Relaxed surfaces of W11Cu21Se4S40 (P1)

Miller indices refer to the conventional cell with roughly a = 10.1 Å, b = 10.1 Å, c = 19.6 Å, alpha = 102.9°, beta = 102.9°, gamma = 63.6°. A slab's termination, or an adsorbate's site, needn't be the most stable one. Unless it was free, the lattice is the bulk crystal's, which may come from another functional.

A (001) slab (21 Cu, 40 S, 4 Se and 11 W atoms), relaxed in r2SCAN with the first 53 atoms held:
76
Lattice="10.0975 0 0 -4.4823 9.0472 0 0 0 37.1095" pbc="T T F"
Cu 4.297 3.681 12.525
S 1.26 7.048 12.473
Cu -2.991 8.153 12.528
S 8.714 2.428 12.592
S -2.173 6.126 13.277
W 9.413 0.471 13.403
S 5.05 1.69 13.462
S 1.384 0.695 14.212
Cu 7.22 1.837 14.249
Cu -0.076 6.353 14.226
S 4.326 5.162 14.297
S 3.551 8.861 15.031
W 5.032 3.204 15.098
S 0.676 4.38 15.17
S 7.098 3.435 15.917
Cu 0.04 0.018 15.97
Cu 2.845 4.554 15.957
S -0.065 7.856 15.986
S 3.66 2.529 16.727
W 0.65 5.904 16.799
S 6.385 7.086 16.909
S 2.713 6.152 17.618
S 0.069 1.523 17.722
Cu 5.762 2.74 17.671
Cu -1.537 7.253 17.667
S -0.72 5.228 18.428
W -3.715 8.613 18.538
S 6.505 0.764 18.616
S -1.648 8.839 19.348
Cu 8.68 0.93 19.39
S 5.793 4.246 19.424
Cu 1.378 5.452 19.367
W 6.496 2.292 20.244
S 5.007 7.955 20.169
S 2.134 3.477 20.308
S 8.561 2.526 21.058
Cu 4.307 3.654 21.089
S 1.393 6.959 21.12
Cu -2.987 8.158 21.108
S 5.124 1.635 21.877
W 2.114 5.009 21.933
S -2.255 6.182 22.058
S 4.178 5.259 22.741
Cu 7.226 1.846 22.821
Cu -0.075 6.357 22.807
S 1.53 0.623 22.854
S 0.751 4.341 23.566
W -2.254 7.716 23.683
S 3.49 8.917 23.769
Cu 0.052 0.038 24.534
Cu 2.845 4.588 24.509
S -0.187 7.944 24.486
S 7.264 3.351 24.571
Cu 2.72 4.609 7.633
S 3.502 2.668 8.211
S 2.894 6.159 9.164
Cu -1.499 7.272 9.302
W 3.598 4.11 9.942
S -0.786 5.301 9.973
S 5.612 4.284 10.749
Cu 1.401 5.482 10.794
S -1.524 8.811 10.861
S 2.203 3.46 11.56
W -0.801 6.815 11.681
S 4.953 7.999 11.808
S 6.469 7.096 25.275
W 7.972 1.396 25.418
Se 3.506 2.487 25.478
S -0.08 1.6 26.184
Cu 5.766 2.762 26.226
Se 2.787 6.175 26.3
S 6.596 0.792 27.017
W 3.551 4.169 27.149
Se 5.826 4.5 27.917
Se 2.187 3.453 28.947
Cu 4.399 3.63 29.493
